Relaxed surfaces of Mo16Te24H3Ta2 (P-1)

Miller indices refer to the conventional cell with roughly a = 21.6 Å, b = 7.2 Å, c = 7.2 Å, alpha = 92.7°, beta = 91.9°, gamma = 92.7°. A slab's termination, or an adsorbate's site, needn't be the most stable one. Unless it was free, the lattice is the bulk crystal's, which may come from another functional.

A (001) slab (6 H, 32 Mo, 4 Ta and 48 Te atoms), relaxed in r2SCAN:
90
Lattice="7.2036 0 0 0.968 21.6008 0 0 0 27.6476" pbc="T T F"
Te 3.289 12.658 7.438
Te 3.017 5.565 7.477
Te 3.62 19.969 7.456
Te 1.605 2.037 8.13
Te 1.953 9.212 8.118
Te 2.184 16.475 8.106
Ta 4.415 14.962 8.314
Mo 3.851 0.582 8.459
Te 6.537 6.355 8.51
Mo 4.215 7.786 8.502
Te 6.852 13.622 8.5
Te 7.155 20.779 8.497
Te 5.862 17.193 9.248
Te 5.252 2.773 9.311
Te 5.592 10.006 9.305
Mo 1.923 6.946 9.63
Mo 2.199 14.09 9.644
Mo 2.552 21.302 9.639
Mo 4.285 5.42 9.904
Mo 4.534 12.604 9.935
Mo 4.885 19.826 9.899
H 4.038 14.485 10.204
H 3.391 0.07 10.271
H 3.747 7.257 10.325
Mo 3.478 16.332 10.547
Mo 2.851 1.927 10.575
Mo 3.212 9.15 10.565
Mo 5.221 0.452 10.831
Mo 5.588 7.687 10.843
Mo 5.863 14.854 10.819
Te 1.906 4.575 11.06
Te 2.18 11.764 11.09
Te 2.5 18.982 11.079
Te 0.609 0.993 11.938
Te 1.246 15.442 11.909
Te 0.939 8.146 11.953
Mo 3.576 13.991 12.076
Mo 3.915 21.167 12.097
Ta 3.357 6.778 12.238
Te 5.68 5.292 12.269
Te 5.925 12.576 12.285
Te 6.236 19.718 12.277
Te 4.839 16.369 12.902
Te 4.19 1.921 12.963
Te 4.549 9.173 12.999
Te 2.898 12.875 14.649
Te 2.608 5.679 14.745
Te 3.257 20.128 14.684
Te 1.212 2.331 15.371
Te 1.523 9.472 15.363
Ta 4.09 15.27 15.409
Te 1.767 16.756 15.378
Mo 3.532 0.881 15.551
Mo 3.871 8.057 15.572
Te 6.202 6.606 15.738
Te 6.508 13.902 15.694
Te 6.838 21.055 15.71
Te 4.947 3.066 16.569
Te 5.267 10.284 16.558
Te 5.542 17.473 16.587
Mo 1.584 7.194 16.829
Mo 1.859 14.361 16.804
Mo 2.227 21.597 16.817
Mo 3.97 5.716 17.1
Mo 4.236 12.898 17.082
Mo 4.596 20.122 17.073
H 3.701 14.792 17.323
H 3.089 0.378 17.376
H 3.41 7.563 17.444
Mo 2.563 2.223 17.749
Mo 2.914 9.444 17.712
Mo 3.162 16.628 17.743
Mo 4.896 0.746 18.009
Mo 5.248 7.958 18.004
Mo 5.524 15.103 18.018
Te 1.856 12.042 18.342
Te 2.196 19.276 18.337
Te 1.586 4.856 18.399
Te 0.596 8.426 19.147
Mo 3.232 14.262 19.145
Te 0.911 15.694 19.138
Te 0.293 1.269 19.151
Mo 3.596 21.466 19.189
Ta 3.032 7.086 19.334
Te 5.263 5.573 19.542
Te 5.494 12.837 19.529
Te 5.842 20.012 19.518
Te 3.827 2.08 20.192
Te 4.158 9.39 20.21
Te 4.43 16.483 20.17

A (100) slab (3 H, 16 Mo, 2 Ta and 24 Te atoms), relaxed in r2SCAN:
45
Lattice="7.2036 0 0 -0.362 7.1983 0 0 0 34.8104" pbc="T T F"
Te 4.705 2.35 7.419
Te 1.083 1.148 8.11
Mo 2.437 3.467 8.375
Te 3.729 5.919 8.408
Te 0.147 4.8 9.225
Mo 3.41 1.279 9.62
Mo 4.796 3.638 9.831
H 2.95 3.121 10.221
Mo 1.119 2.451 10.503
Ta 2.515 5.004 10.773
Te 5.723 1.352 11.116
Te 2.146 0.298 11.935
Mo 3.477 2.675 12.045
Te 4.858 5.064 12.218
Te 1.037 3.826 12.881
Te 4.354 2.21 14.701
Te 0.592 0.958 15.348
Mo 1.917 3.341 15.565
Te 3.225 5.75 15.691
Te 6.878 4.663 16.527
Mo 2.915 1.119 16.812
Mo 4.267 3.554 17.073
H 2.453 2.928 17.405
Mo 0.638 2.301 17.737
Mo 1.991 4.736 17.998
Te 5.231 1.192 18.284
Te 1.68 0.105 19.12
Mo 2.988 2.515 19.245
Te 4.313 4.897 19.463
Te 0.551 3.646 20.109
Te 3.869 2.03 21.929
Te 0.048 0.791 22.592
Mo 1.428 3.18 22.765
Te 2.759 5.557 22.875
Te 6.386 4.504 23.694
Ta 2.391 0.852 24.038
Mo 3.786 3.404 24.308
H 1.956 2.735 24.59
Mo 0.11 2.217 24.979
Mo 1.495 4.576 25.191
Te 4.758 1.055 25.585
Mo 2.468 2.388 26.435
Te 0.815 7.135 26.402
Te 3.822 4.707 26.7
Te 0.2 3.505 27.392

A (010) slab (6 H, 32 Mo, 4 Ta and 48 Te atoms), relaxed in r2SCAN:
90
Lattice="7.2074 0 0 -0.6221 21.6135 0 0 0 27.602" pbc="T T F"
Te 5.044 6.334 7.431
Te 4.619 20.747 7.449
Te 4.847 13.572 7.452
Te 1.37 5.156 8.014
Te 1.17 12.394 8.096
Te 0.975 19.573 8.075
Mo 2.96 0.249 8.423
Mo 2.763 7.487 8.389
Te 4.269 2.634 8.469
Te 4.101 9.865 8.473
Mo 2.557 14.657 8.458
Te 3.899 17.057 8.52
Te 0.467 8.828 9.225
Te 0.695 1.554 9.257
Te 0.325 16.003 9.289
Mo 3.695 5.23 9.559
Mo 3.461 12.397 9.623
Mo 3.305 19.641 9.614
Mo 5.295 0.413 9.888
Mo 5.077 7.613 9.858
Ta 5.045 14.755 9.962
H 3.21 7.01 10.213
H 2.848 21.427 10.241
H 3.118 14.223 10.268
Ta 1.29 6.44 10.462
Mo 1.015 20.812 10.528
Mo 1.224 13.631 10.551
Mo 3.014 1.625 10.8
Mo 2.831 8.866 10.773
Mo 2.613 16.023 10.827
Te 5.975 5.239 11.05
Te 5.852 12.397 11.125
Te 5.615 19.692 11.09
Te 2.423 4.197 11.841
Te 2.231 11.389 11.904
Te 2.021 18.618 11.904
Mo 3.763 6.616 12.05
Mo 3.549 13.774 12.114
Mo 3.35 21.002 12.072
Te 5.335 1.754 12.276
Te 5.142 8.934 12.258
Te 4.923 16.187 12.321
Te 1.549 0.553 12.9
Te 1.336 7.727 12.901
Te 1.165 14.999 12.932
Te 4.697 5.948 14.67
Te 4.526 13.221 14.701
Te 4.312 20.395 14.702
Te 0.939 4.76 15.281
Te 0.72 12.014 15.344
Te 0.526 19.193 15.327
Mo 2.313 7.174 15.488
Mo 1.89 21.559 15.53
Mo 2.099 14.331 15.552
Te 3.841 2.329 15.698
Te 3.631 9.559 15.698
Te 3.439 16.751 15.761
Te 0.247 1.256 16.512
Te 0.01 8.55 16.477
Te -0.113 15.708 16.552
Mo 3.249 4.924 16.775
Mo 3.031 12.082 16.829
Mo 2.848 19.322 16.802
Mo 4.847 0.136 17.074
Mo 4.637 7.317 17.051
Ta 4.572 14.507 17.14
H 2.743 6.724 17.334
H 2.652 13.937 17.389
H 2.391 21.134 17.361
Ta 0.816 6.193 17.64
Mo 0.785 13.334 17.744
Mo 0.567 20.534 17.714
Mo 2.557 1.307 17.988
Mo 2.4 8.55 17.979
Mo 2.167 15.718 18.043
Te 5.537 4.945 18.313
Te 5.167 19.393 18.345
Te 5.394 12.119 18.377
Te 1.962 3.891 19.082
Mo 3.304 6.29 19.144
Te 1.76 11.083 19.129
Te 1.593 18.313 19.133
Mo 3.099 13.461 19.213
Mo 2.901 20.698 19.179
Te 4.886 1.375 19.527
Te 4.691 8.554 19.506
Te 4.492 15.791 19.588
Te 1.015 7.376 20.15
Te 1.243 0.2 20.153
Te 0.817 14.614 20.171

A (101) slab (6 H, 32 Mo, 4 Ta and 48 Te atoms), relaxed in r2SCAN with the first 58 atoms held:
90
Lattice="7.2036 0 0 0.6059 22.98 0 0 0 31.2889" pbc="T T F"
Te 1.183 1.376 11.606
Mo 1.48 19.275 11.821
Mo 2.601 3.748 11.915
Te 1.171 14.194 11.941
Mo 2.752 21.698 12.019
Te 3.816 6.278 12.072
H 3.311 19.834 12.231
Te 2.272 10.396 12.51
Te 4.927 2.452 12.569
Mo 3.511 12.935 12.619
Mo 3.852 17.968 12.552
Mo 5.137 20.364 12.747
Te 4.903 15.337 12.872
Te 5.83 11.587 13.185
Te 7.735 21.253 13.597
Te 1.459 17.504 13.91
Mo 1.225 12.477 14.035
Te 0.829 7.409 14.213
Mo 2.509 14.872 14.231
Mo 2.85 19.906 14.163
Te 4.09 22.445 14.272
H 3.051 13.007 14.551
Te 1.94 3.583 14.71
Mo 3.609 11.143 14.763
Te 5.191 18.646 14.842
Mo 3.154 6.112 14.867
Mo 4.881 13.566 14.961
Te 4.573 8.485 15.177
Te 5.483 4.785 15.42
Te 7.445 14.351 15.868
Te 1.186 10.68 16.128
Mo 0.886 5.622 16.299
Te 0.419 0.578 16.47
Mo 2.142 8.026 16.537
Ta 2.648 13.116 16.53
Te 3.829 15.641 16.572
H 2.697 6.163 16.773
Mo 3.251 4.3 17.009
Te 2.17 19.665 16.974
Ta 3.351 22.191 17.015
Te 4.975 11.748 17.076
Mo 4.507 6.704 17.246
Te 4.207 1.646 17.418
Te 5.758 20.955 17.677
Te 7.114 7.541 18.125
Te 0.821 3.841 18.369
Mo 1.118 21.74 18.585
Mo 2.239 6.214 18.678
Te 0.808 16.66 18.704
Mo 1.784 1.183 18.782
Te 3.454 8.743 18.835
H 2.949 22.299 18.994
Te 4.565 4.917 19.332
Te 1.91 12.861 19.273
Mo 3.49 20.434 19.315
Mo 3.149 15.4 19.382
Mo 4.775 22.829 19.511
Te 4.541 17.802 19.635
Te 1.274 4.995 7.477
Te 2.345 1.217 7.867
Mo 3.54 3.627 8.168
Te 4.825 6.028 8.371
Te 5.86 2.283 8.653
Mo 1.262 3.146 9.547
Te 1.467 21.088 9.643
Mo 2.551 5.503 9.805
H 3.078 3.655 10.034
Te 2.582 17.24 10.167
Mo 3.577 1.788 10.266
Ta 3.695 19.704 10.296
Mo 4.898 4.203 10.467
Te 5.156 22.101 10.531
Te 6.135 18.504 10.883
Te 0.286 5.167 11.293
Te 5.467 13.99 20.022
Te 6.756 0.745 20.406
Mo 0.842 14.978 20.813
Te 1.1 20.02 20.761
Mo 2.481 22.374 20.857
Mo 2.186 17.391 20.963
Te 3.062 1.829 21.123
H 2.661 15.528 21.309
Mo 3.207 13.685 21.503
Mo 4.516 16.039 21.714
Te 4.748 21.14 21.657
Te 7.062 16.865 22.628
Te 0.908 13.166 22.966
Ta 2.267 15.586 23.234
Te 3.39 18.062 23.381
Te 4.531 14.188 23.843

A (001) slab with C added as an adsorbate (1 C, 6 H, 32 Mo, 4 Ta and 48 Te atoms), relaxed in RPBE with the first 45 atoms held:
91
Lattice="7.3002 0 0 1.1124 21.9663 0 0 0 27.8276" pbc="T T F"
Te 3.15 5.674 6.219
Te 3.446 12.865 6.201
Te 3.843 20.316 6.205
Te 1.667 2.026 6.918
Te 2.073 9.33 6.903
Te 2.328 16.696 6.895
Ta 4.592 15.181 7.097
Mo 3.938 0.57 7.237
Te 6.7 6.451 7.287
Mo 4.355 7.897 7.275
Te 7.05 13.824 7.281
Te 7.405 21.11 7.272
Te 6.034 17.439 8.033
Te 5.337 2.782 8.105
Te 5.733 10.135 8.105
Mo 2.045 7.03 8.411
Mo 2.343 14.297 8.436
Mo 2.757 21.637 8.423
Mo 4.418 5.502 8.671
Mo 4.705 12.795 8.719
Mo 5.114 20.144 8.67
H 4.203 14.692 9.005
H 3.47 0.038 9.064
H 3.883 7.356 9.118
Mo 2.927 1.916 9.381
Mo 3.338 9.266 9.367
Mo 3.64 16.56 9.353
Mo 5.32 0.429 9.627
Mo 5.746 7.784 9.638
Mo 6.049 15.075 9.614
Te 2.034 4.635 9.85
Te 2.341 11.945 9.884
Te 2.72 19.284 9.859
Te 0.662 0.972 10.734
Te 1.044 8.251 10.745
Te 1.386 15.66 10.713
Mo 3.74 14.19 10.891
Mo 4.135 21.489 10.903
Te 5.832 5.372 11.049
Ta 3.48 6.86 11.045
Te 6.109 12.775 11.08
Te 6.476 20.035 11.058
Te 5.011 16.573 11.734
Te 4.277 1.88 11.795
Te 4.694 9.266 11.824
Te 3.113 13.07 13.532
Te 3.504 20.439 13.55
Te 2.692 5.788 13.604
Te 1.29 2.279 14.257
Te 1.67 9.6 14.25
Ta 4.341 15.472 14.301
Te 1.991 16.967 14.289
Mo 3.625 0.84 14.436
Mo 3.997 8.155 14.468
Te 6.768 14.087 14.615
Te 7.108 21.392 14.617
Te 6.329 6.674 14.672
Te 5.418 10.37 15.421
Te 5.01 3.066 15.464
Te 5.781 17.706 15.481
Mo 1.668 7.278 15.707
Mo 2.069 14.565 15.715
Mo 2.448 21.888 15.709
Mo 4.046 5.763 15.992
Mo 4.473 13.076 15.994
Mo 4.85 20.419 15.971
H 3.935 14.982 16.227
H 3.179 0.328 16.277
H 3.523 7.642 16.309
Mo 3.013 9.529 16.631
Mo 2.611 2.178 16.668
Mo 3.396 16.836 16.676
Mo 4.99 0.716 16.929
Mo 5.463 8.067 16.954
Mo 5.761 15.325 16.95
Te 1.591 4.859 17.225
Te 2.44 19.542 17.238
Te 2.07 12.229 17.259
Te 0.697 8.739 18.048
Te 0.348 1.195 18.077
Mo 3.453 14.461 18.077
Te 1.111 15.905 18.058
Mo 3.82 21.761 18.103
Ta 2.93 7.085 18.182
Te 6.093 20.327 18.446
Te 5.409 5.483 18.454
Te 5.73 13.01 18.468
C 4.818 7.53 18.797
Te 3.893 2.04 19.142
Te 4.326 9.608 19.15
Te 4.666 16.682 19.133

A (001) slab with C added as an adsorbate (1 C, 6 H, 32 Mo, 4 Ta and 48 Te atoms), relaxed in RPBE with the first 45 atoms held:
91
Lattice="7.3002 0 0 1.1124 21.9663 0 0 0 27.8276" pbc="T T F"
Te 3.15 5.674 6.219
Te 3.446 12.865 6.201
Te 3.843 20.316 6.205
Te 1.667 2.026 6.918
Te 2.073 9.33 6.903
Te 2.328 16.696 6.895
Ta 4.592 15.181 7.097
Mo 3.938 0.57 7.237
Te 6.7 6.451 7.287
Mo 4.355 7.897 7.275
Te 7.05 13.824 7.281
Te 7.405 21.11 7.272
Te 6.034 17.439 8.033
Te 5.337 2.782 8.105
Te 5.733 10.135 8.105
Mo 2.045 7.03 8.411
Mo 2.343 14.297 8.436
Mo 2.757 21.637 8.423
Mo 4.418 5.502 8.671
Mo 4.705 12.795 8.719
Mo 5.114 20.144 8.67
H 4.203 14.692 9.005
H 3.47 0.038 9.064
H 3.883 7.356 9.118
Mo 2.927 1.916 9.381
Mo 3.338 9.266 9.367
Mo 3.64 16.56 9.353
Mo 5.32 0.429 9.627
Mo 5.746 7.784 9.638
Mo 6.049 15.075 9.614
Te 2.034 4.635 9.85
Te 2.341 11.945 9.884
Te 2.72 19.284 9.859
Te 0.662 0.972 10.734
Te 1.044 8.251 10.745
Te 1.386 15.66 10.713
Mo 3.74 14.19 10.891
Mo 4.135 21.489 10.903
Te 5.832 5.372 11.049
Ta 3.48 6.86 11.045
Te 6.109 12.775 11.08
Te 6.476 20.035 11.058
Te 5.011 16.573 11.734
Te 4.277 1.88 11.795
Te 4.694 9.266 11.824
Te 3.028 13.026 13.529
Te 2.745 5.757 13.607
Te 3.545 20.454 13.556
Te 1.64 9.564 14.25
Te 1.34 2.298 14.272
Ta 4.231 15.455 14.283
Te 1.927 16.98 14.264
Mo 3.682 0.857 14.439
Mo 3.994 8.152 14.455
Te 6.348 6.7 14.643
Te 6.682 14.046 14.64
Te 7.157 21.385 14.602
Te 5.722 17.72 15.418
Te 5.085 3.068 15.47
Te 5.354 10.396 15.451
Mo 1.686 7.256 15.72
Mo 2.005 14.562 15.66
Mo 2.501 21.913 15.721
Mo 4.103 5.771 15.996
Mo 4.374 13.062 15.993
Mo 4.91 20.433 15.965
H 3.848 14.962 16.224
H 3.237 0.339 16.276
H 3.528 7.642 16.338
Mo 2.983 9.526 16.646
Mo 3.344 16.81 16.618
Mo 2.689 2.199 16.67
Mo 5.052 0.729 16.928
Mo 5.364 8.055 16.926
Mo 5.724 15.38 16.878
Te 1.904 12.204 17.168
Te 2.501 19.549 17.242
Te 1.694 4.875 17.28
Te 1.038 15.978 17.984
Te 0.413 1.222 18.073
Te 0.669 8.49 18.07
Mo 3.281 14.392 18.089
Mo 3.885 21.784 18.107
Ta 3.11 7.119 18.233
Te 6.169 20.334 18.424
Te 5.392 5.644 18.472
C 5.328 14.758 18.699
Te 5.293 12.654 18.826
Te 3.97 2.048 19.136
Te 4.263 9.42 19.188
Te 4.522 16.624 19.326

A (001) slab with O added as an adsorbate (6 H, 32 Mo, 1 O, 4 Ta and 48 Te atoms), relaxed in RPBE with the first 45 atoms held:
91
Lattice="7.3002 0 0 1.1124 21.9663 0 0 0 27.8276" pbc="T T F"
Te 3.15 5.674 6.219
Te 3.446 12.865 6.201
Te 3.843 20.316 6.205
Te 1.667 2.026 6.918
Te 2.073 9.33 6.903
Te 2.328 16.696 6.895
Ta 4.592 15.181 7.097
Mo 3.938 0.57 7.237
Te 6.7 6.451 7.287
Mo 4.355 7.897 7.275
Te 7.05 13.824 7.281
Te 7.405 21.11 7.272
Te 6.034 17.439 8.033
Te 5.337 2.782 8.105
Te 5.733 10.135 8.105
Mo 2.045 7.03 8.411
Mo 2.343 14.297 8.436
Mo 2.757 21.637 8.423
Mo 4.418 5.502 8.671
Mo 4.705 12.795 8.719
Mo 5.114 20.144 8.67
H 4.203 14.692 9.005
H 3.47 0.038 9.064
H 3.883 7.356 9.118
Mo 2.927 1.916 9.381
Mo 3.338 9.266 9.367
Mo 3.64 16.56 9.353
Mo 5.32 0.429 9.627
Mo 5.746 7.784 9.638
Mo 6.049 15.075 9.614
Te 2.034 4.635 9.85
Te 2.341 11.945 9.884
Te 2.72 19.284 9.859
Te 0.662 0.972 10.734
Te 1.044 8.251 10.745
Te 1.386 15.66 10.713
Mo 3.74 14.19 10.891
Mo 4.135 21.489 10.903
Te 5.832 5.372 11.049
Ta 3.48 6.86 11.045
Te 6.109 12.775 11.08
Te 6.476 20.035 11.058
Te 5.011 16.573 11.734
Te 4.277 1.88 11.795
Te 4.694 9.266 11.824
Te 3.082 13.023 13.503
Te 3.477 20.431 13.534
Te 2.734 5.737 13.56
Te 1.646 9.528 14.209
Te 1.253 2.276 14.321
Ta 4.297 15.429 14.281
Te 1.939 16.909 14.281
Mo 3.598 0.823 14.444
Mo 3.996 8.112 14.419
Te 6.332 6.64 14.64
Te 6.726 14.041 14.59
Te 7.077 21.351 14.609
Te 5.378 10.318 15.441
Te 4.983 3.032 15.501
Te 5.73 17.653 15.482
Mo 1.698 7.223 15.707
Mo 2.027 14.499 15.689
Mo 2.423 21.857 15.714
Mo 4.817 20.376 15.948
Mo 4.045 5.748 15.992
Mo 4.441 13.023 15.964
H 3.888 14.927 16.207
H 3.154 0.284 16.281
H 3.51 7.599 16.284
Mo 2.98 9.435 16.628
Mo 2.609 2.138 16.705
Mo 3.346 16.771 16.67
Mo 4.975 0.653 16.934
Mo 5.301 7.973 16.915
Mo 5.715 15.264 16.938
Te 1.653 4.875 17.24
Te 2.037 12.142 17.216
Te 2.408 19.49 17.214
Te 0.672 8.526 17.993
Te 1.068 15.819 18.045
Te 0.329 1.162 18.091
Mo 3.413 14.376 18.055
Mo 3.795 21.696 18.102
Te 5.699 12.94 18.424
Te 6.07 20.25 18.413
Te 5.285 5.635 18.455
Ta 2.831 6.87 18.952
Te 4.21 9.317 19.121
Te 4.608 16.601 19.127
Te 3.875 1.942 19.166
O 2.425 6.419 20.579

A (001) slab (6 H, 32 Mo, 4 Ta and 48 Te atoms), relaxed in RPBE with the first 45 atoms held:
90
Lattice="7.3002 0 0 1.1124 21.9663 0 0 0 27.8276" pbc="T T F"
Te 3.15 5.674 6.219
Te 3.446 12.865 6.201
Te 3.843 20.316 6.205
Te 1.667 2.026 6.918
Te 2.073 9.33 6.903
Te 2.328 16.696 6.895
Ta 4.592 15.181 7.097
Mo 3.938 0.57 7.237
Te 6.7 6.451 7.287
Mo 4.355 7.897 7.275
Te 7.05 13.824 7.281
Te 7.405 21.11 7.272
Te 6.034 17.439 8.033
Te 5.337 2.782 8.105
Te 5.733 10.135 8.105
Mo 2.045 7.03 8.411
Mo 2.343 14.297 8.436
Mo 2.757 21.637 8.423
Mo 4.418 5.502 8.671
Mo 4.705 12.795 8.719
Mo 5.114 20.144 8.67
H 4.203 14.692 9.005
H 3.47 0.038 9.064
H 3.883 7.356 9.118
Mo 2.927 1.916 9.381
Mo 3.338 9.266 9.367
Mo 3.64 16.56 9.353
Mo 5.32 0.429 9.627
Mo 5.746 7.784 9.638
Mo 6.049 15.075 9.614
Te 2.034 4.635 9.85
Te 2.341 11.945 9.884
Te 2.72 19.284 9.859
Te 0.662 0.972 10.734
Te 1.044 8.251 10.745
Te 1.386 15.66 10.713
Mo 3.74 14.19 10.891
Mo 4.135 21.489 10.903
Te 5.832 5.372 11.049
Ta 3.48 6.86 11.045
Te 6.109 12.775 11.08
Te 6.476 20.035 11.058
Te 5.011 16.573 11.734
Te 4.277 1.88 11.795
Te 4.694 9.266 11.824
Te 3.076 13.042 13.507
Te 3.494 20.428 13.537
Te 2.757 5.736 13.597
Te 1.295 2.273 14.274
Te 1.659 9.532 14.254
Ta 4.29 15.449 14.286
Te 1.937 16.937 14.284
Mo 3.636 0.82 14.428
Mo 4.029 8.119 14.442
Te 6.383 6.648 14.617
Te 6.726 14.059 14.586
Te 7.11 21.338 14.596
Te 5.43 10.364 15.447
Te 5.051 3.025 15.469
Te 5.737 17.674 15.48
Mo 1.722 7.233 15.72
Mo 2.025 14.525 15.693
Mo 2.452 21.881 15.705
Mo 4.846 20.393 15.949
Mo 4.131 5.75 15.977
Mo 4.432 13.043 15.964
H 3.887 14.954 16.215
H 3.19 0.304 16.268
H 3.569 7.619 16.33
Mo 3.066 9.515 16.612
Mo 2.658 2.164 16.662
Mo 3.352 16.806 16.662
Mo 5.016 0.673 16.908
Mo 5.429 8.012 16.895
Mo 5.726 15.28 16.921
Te 2.037 12.173 17.226
Te 2.437 19.527 17.226
Te 1.738 4.869 17.3
Te 1.071 15.858 18.045
Te 0.367 1.198 18.06
Te 0.72 8.484 18.052
Mo 3.416 14.411 18.056
Mo 3.835 21.739 18.095
Ta 3.18 7.129 18.236
Te 5.443 5.611 18.434
Te 5.698 12.978 18.429
Te 6.106 20.283 18.411
Te 3.93 1.994 19.125
Te 4.325 9.445 19.13
Te 4.62 16.634 19.113
